Relaxed surfaces of NiIrSbO6 (P42nm)

Miller indices refer to the conventional cell with roughly a = 4.6 Å, c = 9.4 Å. A slab's termination, or an adsorbate's site, needn't be the most stable one. Unless it was free, the lattice is the bulk crystal's, which may come from another functional.

A (110) slab (16 Ir, 16 Ni, 96 O and 16 Sb atoms), relaxed in r2SCAN+U:
144
Lattice="6.469 0 0 0 18.6679 0 0 0 27.885" pbc="T T F"
O 3.235 3.19 7.131
O 3.235 12.524 7.131
O 0 6.28 7.828
O 0 9.218 7.829
O 0 15.614 7.828
O 0 18.552 7.829
O 1.953 1.586 8.903
O 4.516 1.586 8.903
Ir 3.235 3.166 8.89
O 1.953 10.92 8.903
O 4.516 10.92 8.903
Ir 3.235 12.5 8.89
O 1.987 4.714 8.969
O 4.482 4.714 8.969
Ir 0 7.729 9.013
O 1.987 7.758 8.995
O 4.482 7.758 8.995
O 1.987 14.048 8.969
O 4.482 14.048 8.969
Ir 0 17.063 9.013
O 1.987 17.092 8.995
O 4.482 17.092 8.995
Ni 3.235 0.018 9.122
Ni 0 4.771 9.077
Ni 3.235 9.352 9.122
Ni 0 14.105 9.077
Sb 0 1.404 9.217
Sb 3.235 6.245 9.237
Sb 0 10.738 9.217
Sb 3.235 15.579 9.237
O 0 3.101 10.284
O 0 12.435 10.284
O 0 6.246 10.355
O 0 9.219 10.384
O 0 15.58 10.355
O 0 18.553 10.384
O 3.235 3.088 10.976
O 3.235 12.422 10.976
O 3.235 6.24 11.143
O 3.235 9.328 11.085
O 3.235 15.574 11.143
O 3.235 18.662 11.085
O 1.244 1.587 12.282
Sb 3.235 1.626 12.267
O 5.225 1.587 12.282
Ir 0 3.126 12.292
O 1.235 4.643 12.31
Ni 3.235 4.635 12.344
O 5.234 4.643 12.31
Sb 0 6.234 12.33
O 1.308 7.762 12.345
O 5.161 7.762 12.345
O 1.244 10.921 12.282
O 5.225 10.921 12.282
Sb 3.235 10.96 12.267
Ir 0 12.46 12.292
O 1.235 13.977 12.31
Ni 3.235 13.969 12.344
O 5.234 13.977 12.31
Sb 0 15.568 12.33
O 1.308 17.096 12.345
O 5.161 17.096 12.345
Ir 3.235 7.825 12.354
Ni 0 9.33 12.367
Ir 3.235 17.159 12.354
Ni 0 18.664 12.367
O 3.235 0.031 13.537
O 3.235 9.365 13.537
O 3.235 6.264 13.588
O 3.235 15.598 13.588
O 3.235 3.084 13.663
O 3.235 12.418 13.663
O 0 3.084 14.222
O 0 12.418 14.222
O 0 0.031 14.348
O 0 6.264 14.297
O 0 9.365 14.348
O 0 15.598 14.297
Ni 0 4.635 15.541
Ir 0 7.825 15.531
O 1.927 7.762 15.54
O 4.542 7.762 15.54
Ni 3.235 9.33 15.517
Ni 0 13.969 15.541
O 1.927 17.096 15.54
O 4.542 17.096 15.54
Ir 0 17.159 15.531
Ni 3.235 18.664 15.517
Sb 0 1.626 15.618
O 1.99 1.587 15.603
O 4.479 1.587 15.603
Ir 3.235 3.126 15.593
O 2 4.643 15.575
O 4.469 4.643 15.575
Sb 3.235 6.234 15.555
O 1.99 10.921 15.603
O 4.479 10.921 15.603
Sb 0 10.96 15.618
Ir 3.235 12.46 15.593
O 2 13.977 15.575
O 4.469 13.977 15.575
Sb 3.235 15.568 15.555
O 0 6.24 16.742
O 0 15.574 16.742
O 0 9.328 16.8
O 0 18.662 16.8
O 0 3.088 16.909
O 0 12.422 16.909
O 3.235 6.246 17.53
O 3.235 9.219 17.501
O 3.235 15.58 17.53
O 3.235 18.553 17.501
O 3.235 3.101 17.601
O 3.235 12.435 17.601
Sb 0 6.245 18.648
Sb 0 15.579 18.648
Sb 3.235 1.404 18.668
Sb 3.235 10.738 18.668
Ni 0 0.018 18.763
Ni 3.235 4.771 18.808
Ni 0 9.352 18.763
Ni 3.235 14.105 18.808
O 1.248 4.714 18.916
O 5.221 4.714 18.916
Ir 3.235 7.729 18.872
O 1.247 7.758 18.89
O 5.222 7.758 18.89
O 1.248 14.048 18.916
O 5.221 14.048 18.916
O 1.247 17.092 18.89
Ir 3.235 17.063 18.872
O 5.222 17.092 18.89
O 1.282 1.586 18.982
O 5.187 1.586 18.982
Ir 0 3.166 18.995
O 1.282 10.92 18.982
O 5.187 10.92 18.982
Ir 0 12.5 18.995
O 3.235 6.28 20.057
O 3.235 9.218 20.056
O 3.235 15.614 20.057
O 3.235 18.552 20.056
O 0 3.19 20.754
O 0 12.524 20.754

A (101) slab (12 Ir, 12 Ni, 72 O and 12 Sb atoms), relaxed in r2SCAN+U with the first 36 atoms held:
108
Lattice="9.1486 0 0 0 10.3945 0 0 0 25.4608" pbc="T T F"
O 3.172 2.987 11.268
O 7.746 2.987 11.268
O 3.689 8.184 11.268
O 8.264 8.184 11.268
Ni 2.287 1.172 11.363
Ni 6.861 1.172 11.363
Ni 0 6.369 11.363
Ni 4.574 6.369 11.363
O 0.922 4.55 11.499
O 5.496 4.55 11.499
O 1.365 9.748 11.499
O 5.94 9.748 11.499
O 3.701 0.533 12.625
O 8.275 0.533 12.625
O 3.16 5.731 12.625
O 7.735 5.731 12.625
Ir 2.287 3.985 12.742
Ir 6.861 3.985 12.742
Ir 0 9.182 12.742
Ir 4.574 9.182 12.742
O 1.402 2.208 12.857
O 5.977 2.208 12.857
O 0.885 7.406 12.857
O 5.459 7.406 12.857
O 3.652 3.349 13.951
O 8.227 3.349 13.951
O 3.209 8.546 13.951
O 7.783 8.546 13.951
Sb 0 1.577 14.109
Sb 4.574 1.577 14.109
Sb 2.287 6.775 14.109
Sb 6.861 6.775 14.109
O 1.414 4.962 14.193
O 5.988 4.962 14.193
O 0.873 10.16 14.193
O 5.447 10.16 14.193
O 3.047 4.997 7.223
O 7.621 4.997 7.223
O 3.815 10.195 7.223
O 8.389 10.195 7.223
O 1.321 1.561 7.421
O 5.895 1.561 7.421
O 0.966 6.758 7.421
O 5.541 6.758 7.421
Ni 2.244 3.236 7.455
Ni 6.818 3.236 7.455
Ni 0.043 8.433 7.455
Ni 4.618 8.434 7.455
Ir 0.09 0.842 8.523
Ir 4.664 0.842 8.523
O 3.669 2.562 8.506
O 8.243 2.562 8.506
Ir 2.197 6.039 8.523
Ir 6.771 6.039 8.523
O 3.192 7.759 8.506
O 7.767 7.759 8.506
O 1.242 4.299 8.693
O 5.816 4.299 8.693
O 1.045 9.496 8.693
O 5.619 9.496 8.693
O 3.306 0.161 9.844
O 7.88 0.161 9.844
O 3.556 5.358 9.844
O 8.13 5.358 9.844
Sb 4.513 3.622 10.007
Sb 9.087 3.622 10.007
Sb 2.349 8.819 10.007
Sb 6.923 8.819 10.007
O 0.856 1.834 10.064
O 5.43 1.834 10.064
O 1.431 7.031 10.064
O 6.005 7.031 10.064
O 3.197 0.985 15.405
O 7.771 0.985 15.405
O 3.665 6.182 15.405
O 8.239 6.182 15.405
Ni 4.559 4.348 15.464
Ni 9.133 4.348 15.464
Ni 2.302 9.545 15.464
Ni 6.876 9.545 15.464
O 0.924 2.549 15.586
O 5.498 2.549 15.586
O 1.363 7.747 15.586
O 5.937 7.747 15.586
O 3.166 3.668 16.822
O 7.741 3.667 16.822
O 3.695 8.865 16.822
O 8.269 8.865 16.822
O 1.344 0.185 16.934
O 5.918 0.185 16.934
Ir 2.239 1.936 16.897
Ir 6.814 1.936 16.897
O 0.943 5.383 16.934
O 5.517 5.383 16.934
Ir 0.048 7.133 16.897
Ir 4.622 7.133 16.897
O 3.491 1.238 18.141
O 8.066 1.238 18.141
O 3.37 6.435 18.141
O 7.944 6.435 18.141
Sb 2.284 4.79 18.241
Sb 6.858 4.79 18.241
Sb 0.004 9.987 18.241
Sb 4.578 9.987 18.241
O 1.271 2.678 18.261
O 5.846 2.678 18.261
O 1.016 7.875 18.261
O 5.59 7.875 18.261

A (100) slab (12 Ir, 12 Ni, 72 O and 12 Sb atoms), relaxed in r2SCAN+U:
108
Lattice="9.1486 0 0 -4.5743 9.3339 0 0 0 27.5995" pbc="T T F"
O 2.934 3.131 7.011
O 7.509 3.131 7.011
O -1.83 6.471 7.021
O 2.744 6.471 7.021
O 3.221 0.008 7.163
O 7.795 0.008 7.163
Sb 2.442 1.619 8.016
Sb 7.016 1.619 8.016
Ni 2.272 4.677 8.064
Ni 6.846 4.677 8.065
Ir -2.178 7.849 8.13
Ir 2.396 7.848 8.13
O -3.253 9.316 8.753
O 1.321 9.315 8.753
O 1.289 3.07 8.947
O 5.863 3.071 8.947
O 1.394 6.233 8.985
O 5.968 6.233 8.985
O 3.669 1.565 9.522
O 8.244 1.565 9.522
O -0.869 4.647 9.486
O 3.705 4.647 9.486
O -0.881 7.749 9.466
O 3.694 7.75 9.466
Ni 0.055 0 10.344
Ni 4.629 0 10.343
Ir 0.018 3.116 10.36
Ir 4.593 3.116 10.361
Sb 0.055 6.194 10.395
Sb 4.629 6.194 10.395
O 0.933 1.574 11.225
O 5.507 1.574 11.225
O 0.908 4.608 11.25
O 5.483 4.608 11.25
O -3.604 7.757 11.262
O 0.97 7.757 11.262
O -1.328 3.075 11.759
O 3.247 3.075 11.759
O -1.357 6.23 11.785
O 3.217 6.23 11.785
O -1.362 9.296 11.783
O 3.212 9.297 11.783
Sb 2.322 1.553 12.649
Sb 6.897 1.553 12.65
Ir -2.251 7.78 12.65
Ni -2.255 4.642 12.67
Ni 2.319 4.642 12.67
Ir 2.324 7.78 12.65
O 1.418 6.238 13.521
O 5.992 6.238 13.52
O -3.135 9.3 13.51
O 1.439 9.3 13.51
O 1.384 3.069 13.572
O 5.958 3.069 13.572
O -0.903 7.736 14.028
O 3.671 7.736 14.028
O 3.705 1.571 14.079
O 8.279 1.571 14.079
O -0.848 4.633 14.09
O 3.727 4.633 14.09
Ir 0.037 3.113 14.95
Ir 4.611 3.113 14.95
Sb 4.609 6.22 14.95
Ni -4.542 9.309 14.93
Ni 0.032 9.309 14.93
Sb 0.035 6.22 14.95
O 0.93 1.563 15.814
O 5.504 1.563 15.814
O 0.925 4.63 15.817
O 5.499 4.63 15.817
O -3.615 7.742 15.841
O 0.959 7.742 15.841
O -1.317 3.09 16.337
O 3.258 3.09 16.337
O -1.379 9.275 16.35
O -1.354 6.241 16.374
O 3.22 6.241 16.374
O 3.195 9.275 16.35
Sb 2.342 1.527 17.205
Sb 6.916 1.527 17.205
Ir -2.269 7.783 17.239
Ir 2.305 7.783 17.239
Ni -2.232 4.667 17.256
Ni 2.342 4.667 17.256
O 1.406 3.082 18.133
O 5.981 3.083 18.133
O 1.382 6.232 18.077
O 5.956 6.232 18.077
O -3.156 9.314 18.113
O 1.418 9.314 18.113
O 3.682 1.566 18.614
O 8.256 1.566 18.614
O -0.998 7.737 18.652
O 3.576 7.738 18.653
O -0.966 4.649 18.846
O 3.608 4.648 18.846
Ni 4.559 0.01 19.535
Ni 9.133 0.01 19.535
Ir 0.109 3.182 19.469
Ir 4.683 3.181 19.469
Sb 0.155 6.286 19.583
Sb 4.729 6.286 19.584
O 0.934 4.675 20.436
O 5.508 4.675 20.437
O 0.457 1.804 20.578
O 5.031 1.804 20.578
O 0.647 7.798 20.589
O 5.222 7.798 20.589

A (111) slab (8 Ir, 8 Ni, 48 O and 8 Sb atoms), relaxed in r2SCAN+U with the first 28 atoms held:
72
Lattice="6.469 0 0 -3.2345 9.8785 0 0 0 26.1892" pbc="T T F"
O -1.304 5.215 10.874
O 1.304 5.215 10.874
Ir 3.235 5.252 10.886
O 0 0.173 11.17
Ni 0 6.702 11.389
O 3.235 3.383 11.563
O -1.251 8.202 11.909
O 1.251 8.202 11.909
Sb 3.235 8.188 11.904
O 0 3.143 12.254
Ir 0 9.662 12.414
O 3.235 6.281 12.55
Ni 0 1.233 12.917
O 2 1.216 12.911
O 4.469 1.216 12.911
O 0 6.03 13.272
Sb 3.235 2.719 13.432
O 3.235 9.198 13.634
Ir 0 4.193 13.942
O 1.931 4.156 13.93
O 4.538 4.156 13.93
O 0 8.993 14.226
Ni 3.235 5.642 14.445
O 0 2.324 14.619
O -1.983 7.143 14.965
Sb 0 7.129 14.96
O 1.983 7.143 14.965
O 3.235 2.084 15.311
O 0 8.131 7.177
Sb 3.235 4.812 7.398
O 0 1.425 7.665
O -1.942 6.326 7.722
O 1.942 6.326 7.722
Ir 0 6.37 7.977
O 3.235 1.311 8.102
Ni 3.235 7.768 8.412
O 0 4.512 8.479
Sb 0 9.415 8.704
O -1.997 9.24 8.855
O 1.997 9.24 8.855
O 3.235 4.177 9.207
Ir 0 0.862 9.292
O 0 7.433 9.509
Ni 3.235 2.242 9.868
O 1.234 2.27 9.895
O 5.235 2.27 9.895
O 3.235 7.08 10.219
Sb 0 3.762 10.366
O 3.235 0.344 10.596
Ir 3.235 8.613 15.447
O 0 5.239 15.606
O 1.24 0.153 15.947
O 5.229 0.153 15.947
Ni 3.235 0.161 15.984
O 3.235 4.904 16.253
Sb 0 1.663 16.545
O 0 8.098 16.742
O 1.277 3.13 17.017
O 5.192 3.13 17.017
Ir 3.235 3.046 17.074
O 3.235 7.913 17.284
Ni 0 4.64 17.458
O 3.235 1.346 17.699
Sb 3.235 5.99 17.835
O -1.292 6.066 18.158
O 1.292 6.066 18.158
O 0 1.017 18.345
O 3.235 4.092 18.642
Ir 0 7.645 18.636
Ni 3.235 9.139 18.825
O -1.45 8.403 19.393
O 1.45 8.403 19.393
